Relaxed point defects in Si2ClH (P3m1)

Each is one defect in a periodic cell, named by the atoms that it adds and removes. Nearby atoms may have rearranged, and its site needn't be the most stable one. Unless it was free, the lattice is the bulk crystal's, which may come from another functional.

Si in place of one Cl atom (Cl11H12Si25, charge -2, atomic moments summing to 0.3 μB), loosely relaxed in r2SCAN+rVV10:
48
Lattice="7.7428 0 -6.3451 -3.8714 6.7054 -6.3451 3.8714 6.7054 6.3451" pbc="T T T"
H 1.46 7.478 -8.271
H 6.35 7.511 -8.269
H 3.933 4.503 -8.09
Si 1.894 7.784 -6.876
Si 5.928 7.788 -6.868
Si 3.913 8.974 -6.726
Si 3.921 4.498 -6.596
Si 5.948 1.199 -6.465
Si 5.732 12.266 -6.172
Si -1.939 5.62 -5.967
Si 0.04 8.952 -5.987
Si 7.775 8.953 -6.019
Si 3.899 2.24 -5.927
Si 1.949 5.624 -5.949
Si 5.859 5.646 -5.894
Si 7.768 2.256 -5.294
Cl 3.831 8.952 -4.459
Cl 5.767 12.116 -4.059
Cl -1.947 5.512 -3.879
Cl 1.895 5.642 -3.866
Cl 0.132 9.01 -3.902
Cl 7.804 8.951 -3.935
Cl 3.685 2.244 -3.849
Cl 5.706 5.884 -3.839
Si 7.73 2.807 -2.879
H 6.255 3.125 -2.944
H 3.823 4.433 -1.868
H 2.021 7.837 -1.86
H 5.826 8.034 -1.879
H 0.168 11.149 -1.89
H 3.901 11.201 -1.832
H 1.623 1.319 -1.577
H 9.94 8.167 -1.59
H 0.007 4.244 -1.548
Si 7.806 4.583 -0.984
Si 3.956 4.49 -0.384
Si 1.982 7.833 -0.37
Si 5.859 7.849 -0.399
Si 0.023 11.202 -0.406
Si 3.892 11.202 -0.34
Si 1.838 1.228 -0.099
Si 0.046 4.364 -0.055
Si 5.99 5.558 0.177
Si 2.014 5.598 0.396
Si 3.916 8.952 0.357
Cl 5.925 5.616 2.301
Cl 3.896 8.985 2.438
Cl 2.187 5.775 2.464

H in place of one Si atom (Cl12H13Si23, charge +1), relaxed in r2SCAN+rVV10:
48
Lattice="7.7428 0 -6.3451 -3.8714 6.7054 -6.3451 3.8714 6.7054 6.3451" pbc="T T T"
H 3.886 4.59 -8.113
H 5.734 7.74 -8.13
H 1.964 7.791 -8.074
H 6.693 1.647 -7.576
Si 3.873 4.47 -6.627
Si 1.969 7.8 -6.582
Si 5.823 7.777 -6.642
Si 3.889 2.228 -5.985
Si 7.737 8.966 -5.984
Si 5.81 12.314 -6.032
Si 5.827 5.527 -5.855
Si -1.985 5.629 -5.859
Si 0.085 8.993 -5.853
Si 1.943 5.577 -5.834
Si 3.896 8.903 -5.847
Cl 8.184 2.495 -5.39
Cl 5.939 12.527 -3.977
Cl 4.139 2.228 -3.925
Cl 7.702 9.054 -3.917
Cl -1.954 5.635 -3.791
Cl 1.956 5.556 -3.761
Cl 5.915 5.574 -3.794
Cl 3.914 8.925 -3.782
Cl 0.036 8.98 -3.787
H 8.576 7.232 -2.023
H 0.138 11.265 -1.853
H 3.995 4.42 -1.799
H 7.72 4.367 -1.764
H 1.982 7.844 -1.822
H 5.777 7.851 -1.761
H 3.882 11.269 -1.754
H 1.566 1.472 -1.572
H 0.061 3.919 -1.594
Si 9.329 7.638 -0.807
Si 0.009 11.208 -0.371
Si 7.758 4.416 -0.272
Si 3.958 4.488 -0.311
Si 1.94 7.852 -0.333
Si 5.782 7.859 -0.271
Si 3.86 11.238 -0.263
Si 1.982 1.221 -0.168
Si 0.096 4.442 -0.204
Si 2.035 5.619 0.391
Si 3.845 8.973 0.441
Si 5.862 5.616 0.459
Cl 2.026 5.566 2.454
Cl 5.865 5.626 2.532
Cl 3.819 8.959 2.51

H in place of one Si atom (Cl12H13Si23, charge -1), loosely relaxed in r2SCAN+rVV10:
48
Lattice="7.7428 0 -6.3451 -3.8714 6.7054 -6.3451 3.8714 6.7054 6.3451" pbc="T T T"
H 1.795 7.781 -8.198
H 3.942 4.462 -8.117
H 6.663 8.288 -7.302
Si 1.865 7.784 -6.709
Si 3.989 4.507 -6.623
H 4.962 8.134 -6.398
Si 5.81 12.263 -6.057
Si 3.866 2.262 -5.953
Si 1.964 5.539 -5.99
Si -1.933 5.557 -6.023
Si -0.036 8.925 -5.958
Si 3.764 8.963 -6.024
Si 7.72 2.237 -5.912
Si 5.812 5.822 -5.892
Cl 7.314 8.783 -4.5
Cl 3.721 8.976 -3.952
Cl 5.853 12.212 -3.981
Cl 3.836 2.175 -3.872
Cl -1.993 5.479 -3.95
Cl 1.85 5.544 -3.909
Cl -0.049 8.933 -3.875
Cl 7.75 2.163 -3.828
Cl 5.756 5.52 -3.76
H 2.233 7.648 -1.982
H 0.047 11.521 -2.02
H 3.801 4.389 -1.855
H 7.742 4.444 -1.922
H 5.835 7.911 -1.875
H 3.884 11.159 -1.886
H 1.886 1.145 -1.803
H 9.681 7.894 -1.821
H -0.108 4.428 -1.748
Si 0.026 11.243 -0.559
Si 1.998 7.753 -0.515
Si 3.835 4.445 -0.367
Si 7.723 4.47 -0.434
Si 5.822 7.856 -0.385
Si 3.89 11.16 -0.395
Si 1.897 1.111 -0.311
Si -0.119 4.475 -0.253
Si 9.665 7.829 -0.329
Si 0.008 8.934 -0.177
Si 1.883 5.551 0.336
Si 5.789 5.595 0.269
Si 3.856 8.922 0.318
Cl 5.833 5.608 2.354
Cl 1.934 5.683 2.416
Cl 3.803 8.925 2.395

H in place of one Si atom (Cl12H13Si23, charge -3), loosely relaxed in r2SCAN+rVV10:
48
Lattice="7.7428 0 -6.3451 -3.8714 6.7054 -6.3451 3.8714 6.7054 6.3451" pbc="T T T"
H 5.862 7.837 -8.473
H 4.004 4.608 -8.066
H 2.108 7.862 -8.091
H 5.69 7.539 -7.792
Si 4.014 4.584 -6.57
Si 2.105 7.897 -6.595
Si 3.901 11.006 -6.608
Si 7.73 2.292 -6.066
Si -1.995 5.553 -6.094
Si 3.885 2.279 -6.007
Si 1.961 5.611 -5.985
Si 0.04 8.931 -6.041
Si 5.809 12.252 -6.006
Si 5.809 6.031 -5.88
Si 4.262 8.716 -5.901
Si 7.294 8.686 -5.932
Cl 7.739 2.248 -3.969
Cl -1.949 5.603 -3.996
Cl 3.911 2.226 -3.907
Cl 1.877 5.575 -3.881
Cl -0.003 8.951 -3.944
Cl 5.815 12.362 -3.906
Cl 5.846 5.66 -3.765
Cl 3.945 8.898 -3.781
Cl 7.657 8.922 -3.814
H 1.952 1.181 -1.874
H 3.844 4.477 -1.856
H 9.646 7.808 -1.861
H 3.926 11.187 -1.857
H 7.799 4.305 -1.758
H -0.131 4.628 -1.77
H 1.786 7.834 -1.757
H 5.858 7.817 -1.821
H -0.092 11.03 -1.787
Si 1.944 1.139 -0.383
Si 3.852 4.481 -0.366
Si 9.669 7.806 -0.371
Si 3.894 11.185 -0.365
Si -0.135 4.59 -0.276
Si 5.827 7.826 -0.334
Si 1.767 7.891 -0.262
Si -0.036 10.996 -0.292
Si 1.897 5.613 0.342
Si 5.846 5.554 0.314
Si 3.814 8.914 0.302
Cl 1.981 5.55 2.443
Cl 5.799 5.56 2.418
Cl 3.877 8.951 2.408

H in place of one Si atom (Cl12H13Si23, charge +2, atomic moments summing to 0.4 μB), loosely relaxed in r2SCAN+rVV10:
48
Lattice="7.7428 0 -6.3451 -3.8714 6.7054 -6.3451 3.8714 6.7054 6.3451" pbc="T T T"
H 3.544 4.268 -8.365
H 2.085 7.898 -8.132
H 5.852 7.1 -7.901
H 5.816 7.24 -7.129
Si 3.681 4.404 -6.893
Si 1.998 7.844 -6.646
Si 5.788 5.217 -6.384
Si 3.855 2.244 -5.957
Si 7.758 2.217 -5.941
Si -1.931 5.608 -5.861
Si 1.926 5.623 -5.931
Si 0.039 8.957 -5.921
Si 7.958 9.165 -5.877
Si 5.762 12.382 -5.929
Si 3.805 9.089 -5.802
Cl 5.775 6.146 -4.584
Cl 3.905 2.38 -3.905
Cl 7.723 2.354 -3.886
Cl 2.066 5.578 -3.878
Cl 0.009 8.946 -3.853
Cl 7.744 8.993 -3.873
Cl 5.78 12.381 -3.868
Cl -1.98 5.543 -3.793
Cl 3.882 9.101 -3.762
H 0.222 4.211 -2.027
H 1.828 7.899 -1.88
H 1.94 1.041 -1.793
H 7.719 4.443 -1.822
H 3.919 4.479 -1.825
H 5.825 7.812 -1.831
H 9.681 7.855 -1.848
H 0.038 11.22 -1.831
H 3.82 11.278 -1.793
Si 0.142 4.373 -0.552
Si 1.917 7.817 -0.398
Si 9.677 7.877 -0.358
Si 1.969 1.112 -0.304
Si 3.892 4.481 -0.333
Si 7.74 4.536 -0.335
Si 5.792 7.825 -0.34
Si 3.852 11.216 -0.304
Si -0.047 11.31 -0.348
Si 1.931 5.594 0.352
Si 5.788 5.609 0.437
Si 3.866 8.971 0.378
Cl 1.794 5.596 2.405
Cl 3.819 8.883 2.437
Cl 5.802 5.627 2.496

H in place of one Si atom (Cl12H13Si23, charge -2, atomic moments summing to 0.4 μB), loosely relaxed in r2SCAN+rVV10:
48
Lattice="7.7428 0 -6.3451 -3.8714 6.7054 -6.3451 3.8714 6.7054 6.3451" pbc="T T T"
H 5.78 7.803 -8.578
H 4.035 4.639 -8.084
H 2.195 7.853 -8.116
H 5.613 7.507 -7.897
Si 4.057 4.633 -6.59
Si 2.187 7.897 -6.623
Si 7.788 2.258 -6.05
Si -2.011 5.487 -6.084
Si 3.906 2.326 -5.99
Si 2.005 5.63 -5.965
Si 7.068 8.569 -5.966
Si 0.105 8.924 -6.043
Si 5.84 12.311 -5.99
Si 5.981 5.908 -5.855
Si 4.245 8.934 -5.867
Cl 7.77 2.248 -3.961
Cl -1.984 5.51 -3.991
Cl 0.04 8.929 -3.953
Cl 3.916 2.262 -3.898
Cl 1.923 5.594 -3.874
Cl 7.376 8.77 -3.877
Cl 5.835 12.382 -3.895
Cl 5.907 5.549 -3.766
Cl 3.867 9.01 -3.781
H 1.969 1.112 -1.871
H 9.65 7.836 -1.859
H 7.79 4.419 -1.77
H 3.899 4.509 -1.844
H -0.03 4.586 -1.799
H 5.787 7.844 -1.788
H -0.168 10.98 -1.792
H 3.953 11.177 -1.846
H 1.712 7.817 -1.748
Si 1.982 1.078 -0.381
Si 3.9 4.49 -0.354
Si 9.693 7.844 -0.369
Si 3.911 11.191 -0.356
Si -0.003 4.524 -0.308
Si 7.778 4.456 -0.278
Si 1.672 7.87 -0.253
Si 5.784 7.882 -0.3
Si -0.103 10.933 -0.298
Si 3.744 8.932 0.34
Si 1.957 5.611 0.361
Si 5.841 5.617 0.368
Cl 3.798 8.958 2.438
Cl 2 5.555 2.455
Cl 5.809 5.59 2.459

Cl in place of one Si atom (Cl13H12Si23, charge +1), relaxed in r2SCAN+rVV10:
48
Lattice="7.7428 0 -6.3451 -3.8714 6.7054 -6.3451 3.8714 6.7054 6.3451" pbc="T T T"
H 3.383 4.078 -8.327
H 2.076 7.943 -8.161
H 5.832 6.437 -7.688
Si 3.753 4.311 -6.904
Cl 5.794 8.673 -6.806
Si 5.815 5.334 -6.704
Si 2.017 7.828 -6.678
Si 2.002 5.574 -5.984
Si -1.854 5.658 -5.957
Si 3.818 2.212 -5.919
Si 7.788 2.201 -5.886
Si 0.054 8.982 -5.937
Si 3.76 9.186 -5.861
Si 7.837 9.162 -5.94
Si 5.801 12.37 -5.909
Cl 5.803 6.031 -4.742
Cl 3.845 2.318 -3.856
Cl -1.877 5.611 -3.888
Cl 2.081 5.595 -3.921
Cl 0.057 8.973 -3.864
Cl 3.989 9.024 -3.853
Cl 7.686 8.959 -3.931
Cl 7.774 2.315 -3.824
Cl 5.809 12.358 -3.842
H 0.481 4.041 -1.981
H 1.79 7.855 -1.898
H 1.951 1.191 -1.804
H 3.957 4.541 -1.801
H 7.635 4.562 -1.772
H 5.805 7.732 -1.801
H 9.695 7.867 -1.781
H 3.908 11.226 -1.846
H -0.011 11.251 -1.818
Si 0.124 4.287 -0.556
Si 1.84 7.797 -0.412
Si 3.899 11.206 -0.356
Si 2 1.158 -0.314
Si 3.87 4.514 -0.311
Si 7.678 4.663 -0.285
Si 5.745 7.827 -0.313
Si 9.681 7.875 -0.288
Si 0.038 11.357 -0.333
Si 1.862 5.566 0.35
Si 3.784 8.956 0.336
Si 5.718 5.664 0.503
Cl 1.798 5.6 2.415
Cl 3.749 8.904 2.403
Cl 5.77 5.637 2.566

Cl in place of one Si atom (Cl13H12Si23, charge -1), loosely relaxed in r2SCAN+rVV10:
48
Lattice="7.7428 0 -6.3451 -3.8714 6.7054 -6.3451 3.8714 6.7054 6.3451" pbc="T T T"
H 5.795 6.744 -9.338
Cl 5.654 7.576 -8.306
H 2.273 7.885 -8.146
H 4.137 4.739 -7.971
Si 2.228 7.93 -6.657
Si 7.519 10.896 -6.674
Si 4.094 4.742 -6.477
Si 7.758 2.32 -6.147
Si 0.149 8.956 -6.087
Si 3.908 2.419 -5.897
Si 2.003 5.692 -5.934
Si 5.845 12.387 -5.94
Si 6.98 8.502 -5.767
Si 4.237 9.048 -5.813
Si 6.101 5.96 -5.698
Cl 7.674 2.379 -4.071
Cl -2.024 5.162 -4.096
Cl 0.119 9.012 -4.008
Cl 1.861 5.701 -3.853
Cl 5.909 12.467 -3.854
Cl 3.922 2.299 -3.814
Cl 3.855 9.011 -3.751
Cl 7.346 8.873 -3.738
Cl 6.06 5.545 -3.638
H 1.986 1.048 -1.875
H 3.956 4.622 -1.859
H 9.521 7.842 -1.867
H 4.065 11.078 -1.851
H -0.018 4.783 -1.833
H -0.386 10.898 -1.814
H 7.839 4.488 -1.725
H 1.624 7.914 -1.667
H 5.735 7.938 -1.712
Si 1.974 1.076 -0.384
Si 3.936 4.542 -0.373
Si 0.036 4.598 -0.355
Si 9.652 7.897 -0.385
Si 3.93 11.198 -0.374
Si 7.789 4.552 -0.235
Si 1.616 7.871 -0.171
Si 5.743 7.964 -0.225
Si 1.821 12.141 0.136
Si 1.997 5.619 0.376
Si 5.841 5.678 0.423
Si 3.698 8.985 0.456
Cl 2.039 5.563 2.461
Cl 5.82 5.605 2.507
Cl 3.809 8.975 2.542

Cl in place of one Si atom (Cl13H12Si23, charge -3), loosely relaxed in r2SCAN+rVV10:
48
Lattice="7.7428 0 -6.3451 -3.8714 6.7054 -6.3451 3.8714 6.7054 6.3451" pbc="T T T"
H 5.024 8.155 -9.324
Cl 5.68 7.682 -8.28
H 2.311 7.788 -8.05
H 4.104 4.637 -7.928
Si 2.183 7.864 -6.561
Si 3.938 10.931 -6.479
Si 4.052 4.592 -6.432
Si 7.727 2.322 -6.265
Si 0.094 8.925 -6.145
Si 5.842 12.238 -6
Si 3.922 2.273 -5.935
Si 1.971 5.595 -5.918
Si 5.803 6.086 -5.67
Si 7.312 8.691 -5.749
Si 4.294 8.643 -5.642
Cl -1.946 5.44 -4.181
Cl 7.587 2.384 -4.131
Cl 0.047 8.98 -4.054
Cl 5.923 12.391 -3.903
Cl 3.979 2.169 -3.836
Cl 1.845 5.582 -3.819
Cl 7.682 9.02 -3.655
Cl 5.953 5.646 -3.579
Cl 3.777 8.875 -3.564
H 1.979 1.198 -1.956
H 3.898 4.588 -1.873
H 9.51 7.741 -1.899
H 4.17 11.098 -1.875
H -0.209 4.864 -1.758
H -0.247 10.831 -1.815
H 5.924 7.816 -1.747
H 1.707 7.899 -1.656
H 7.812 4.133 -1.629
Si 1.977 1.125 -0.468
Si 3.879 4.495 -0.388
Si 9.653 7.78 -0.419
Si 3.96 11.152 -0.402
Si -0.166 4.669 -0.277
Si 5.865 7.812 -0.263
Si -0.056 10.935 -0.337
Si 1.77 7.892 -0.16
Si 1.892 12.204 0.067
Si 3.842 8.903 0.349
Si 5.876 5.522 0.371
Si 1.91 5.597 0.358
Cl 2.012 5.488 2.459
Cl 5.786 5.544 2.475
Cl 3.925 8.965 2.455

Cl in place of one Si atom (Cl13H12Si23, charge +2, atomic moments summing to 0.4 μB), loosely relaxed in r2SCAN+rVV10:
48
Lattice="7.7428 0 -6.3451 -3.8714 6.7054 -6.3451 3.8714 6.7054 6.3451" pbc="T T T"
H 5.291 8.782 -8.672
H 1.797 7.712 -8.305
H 4.055 4.557 -8.055
Cl 5.522 8.081 -7.568
Si 1.843 7.723 -6.82
Si 3.911 4.479 -6.574
Si 3.649 9.041 -6.195
Si 7.734 2.227 -6.008
Si -0.006 8.924 -5.99
Si 3.867 2.233 -5.889
Si -1.883 5.609 -5.93
Si 1.944 5.558 -5.918
Si 5.814 12.29 -5.904
Si 5.822 5.454 -5.661
Cl 4.26 8.639 -4.312
Cl 7.769 8.856 -3.978
Cl 7.679 2.23 -3.908
Cl -1.983 5.575 -3.871
Cl 1.891 5.652 -3.86
Cl 0.065 8.893 -3.916
Cl 5.842 12.172 -3.855
Cl 3.834 2.194 -3.824
Cl 5.83 5.367 -3.625
H 1.931 1.054 -1.856
H 3.797 4.454 -1.853
H 7.836 4.575 -1.92
H 2.097 7.86 -1.872
H 0.055 11.16 -1.872
H -0.159 4.628 -1.753
H 9.616 7.751 -1.799
H 5.734 7.915 -1.784
H 3.875 11.093 -1.808
Si 1.936 1.113 -0.367
Si 3.874 4.445 -0.367
Si 7.762 4.575 -0.434
Si 2.064 7.726 -0.389
Si 0.018 11.269 -0.387
Si -0.022 4.499 -0.276
Si 5.802 7.842 -0.295
Si 9.657 7.815 -0.31
Si 3.891 11.155 -0.318
Si 1.954 5.527 0.428
Si 5.784 5.584 0.354
Si 0.441 9.142 0.419
Si 3.896 8.958 0.502
Cl 5.885 5.475 2.416
Cl 1.997 5.607 2.489
Cl 3.802 8.942 2.555

Cl in place of one Si atom (Cl13H12Si23, charge -2, atomic moments summing to 0.4 μB), loosely relaxed in r2SCAN+rVV10:
48
Lattice="7.7428 0 -6.3451 -3.8714 6.7054 -6.3451 3.8714 6.7054 6.3451" pbc="T T T"
H 5.758 6.748 -9.344
Cl 5.658 7.593 -8.322
H 2.27 7.89 -8.115
H 4.127 4.727 -7.967
Si 2.197 7.939 -6.625
Si 4.088 4.713 -6.471
Si 7.756 2.335 -6.162
Si 0.12 8.984 -6.095
Si 5.868 12.35 -5.962
Si 3.92 2.38 -5.93
Si 1.996 5.684 -5.939
Si 7.002 8.514 -5.803
Si 4.21 8.972 -5.756
Si 6.028 5.979 -5.681
Cl 7.657 2.37 -4.081
Cl -2.01 5.19 -4.125
Cl 0.101 9.028 -4.012
Cl 5.915 12.476 -3.868
Cl 3.926 2.276 -3.839
Cl 1.861 5.686 -3.848
Cl 7.321 8.869 -3.738
Cl 3.776 9.019 -3.686
Cl 6.016 5.503 -3.614
H 1.996 1.107 -1.876
H 3.937 4.629 -1.856
H 9.523 7.825 -1.88
H 4.093 11.104 -1.86
H -0.064 4.805 -1.808
H -0.342 10.899 -1.8
H 7.834 4.416 -1.694
H 5.778 7.904 -1.729
H 1.662 7.94 -1.643
Si 1.98 1.123 -0.385
Si 3.918 4.556 -0.37
Si 9.664 7.875 -0.399
Si 3.943 11.205 -0.383
Si -0.004 4.629 -0.328
Si -0.154 10.888 -0.316
Si 7.798 4.489 -0.204
Si 5.789 7.935 -0.243
Si 1.657 7.93 -0.144
Si 1.834 12.177 0.096
Si 1.977 5.658 0.37
Si 5.855 5.662 0.407
Si 3.747 8.974 0.418
Cl 2.032 5.555 2.462
Cl 5.811 5.621 2.499
Cl 3.862 8.984 2.516

One H vacancy (Cl24H23Si48, charge -1), relaxed in r2SCAN+rVV10:
95
Lattice="0 0 12.6903 11.6141 6.7054 0 0 13.4109 0" pbc="T T T"
Si 0.007 2.234 0.341
Si 3.869 2.234 0.341
Si 1.938 5.587 0.349
Si 5.806 5.587 0.348
Si 9.684 5.59 0.348
Si 0.003 8.946 0.347
Si 3.874 8.945 0.347
Si 7.749 8.94 0.347
Si 1.939 12.299 0.341
Si 5.808 12.296 0.349
Si 9.684 12.293 0.347
Si 7.742 15.645 0.348
Cl 0.015 2.228 2.41
Cl 3.857 2.228 2.41
Cl 1.935 5.589 2.422
Cl 5.804 5.587 2.422
Cl 9.679 5.589 2.422
Cl 0 8.946 2.422
Cl 3.871 8.944 2.422
Cl 7.746 8.94 2.422
Cl 1.936 12.311 2.41
Cl 5.807 12.294 2.422
Cl 9.682 12.293 2.422
Cl 7.74 15.645 2.422
H 0.005 4.47 4.517
H 3.865 4.471 4.516
H 7.739 4.469 4.512
H 1.938 7.833 4.512
H 5.807 7.825 4.514
H 9.684 7.821 4.517
H 0.002 11.185 4.518
H 3.874 11.179 4.517
H 7.752 11.171 4.511
H 5.803 14.524 4.517
H 9.68 14.53 4.512
Si 1.931 1.116 5.662
Si 0.01 4.42 6.009
Si 3.853 4.416 6.008
Si 7.741 4.47 6.005
Si 1.934 7.823 6.005
Si 5.804 7.821 6.007
Si 9.729 7.836 6.01
Si 0.037 11.212 6.01
Si 3.833 11.211 6.01
Si 7.742 11.173 6.004
Si 5.752 14.54 6.009
Si 9.675 14.528 6.005
Si 0.127 2.167 6.708
Si 1.938 5.581 6.707
Si 5.788 5.572 6.712
Si 7.769 8.929 6.711
Si 0.005 8.967 6.711
Si 3.871 8.966 6.713
Si 5.805 12.296 6.707
Si 9.701 12.28 6.711
Si 1.942 12.437 6.708
Si 3.748 15.573 6.707
Si 7.721 15.636 6.711
Si 9.69 19.004 6.708
Cl 3.888 2.245 8.808
Cl 1.936 5.606 8.791
Cl 5.81 5.592 8.794
Cl 9.665 5.58 8.792
Cl 3.874 8.935 8.796
Cl 7.738 8.94 8.794
Cl 11.603 8.951 8.809
Cl 1.939 12.279 8.809
Cl 5.824 12.286 8.791
Cl 9.675 12.299 8.794
Cl 7.749 15.646 8.794
Cl 11.611 15.642 8.794
H 1.937 1.12 10.797
H 0.002 4.484 10.815
H 3.872 4.483 10.816
H 7.742 4.471 10.826
H 1.936 7.827 10.825
H 5.808 7.825 10.826
H 9.67 7.819 10.815
H 3.882 11.172 10.816
H 7.746 11.176 10.825
H 5.818 14.524 10.816
H 9.68 14.53 10.826
H 11.606 17.878 10.815
Si 1.933 1.117 12.285
Si -0.001 4.468 12.304
Si 3.867 4.468 12.305
Si 7.741 4.47 12.315
Si 1.933 7.822 12.314
Si 5.805 7.822 12.315
Si 9.679 7.822 12.304
Si -0.001 11.177 12.304
Si 3.869 11.177 12.305
Si 7.74 11.176 12.315
Si 5.802 14.528 12.305
Si 9.676 14.528 12.315
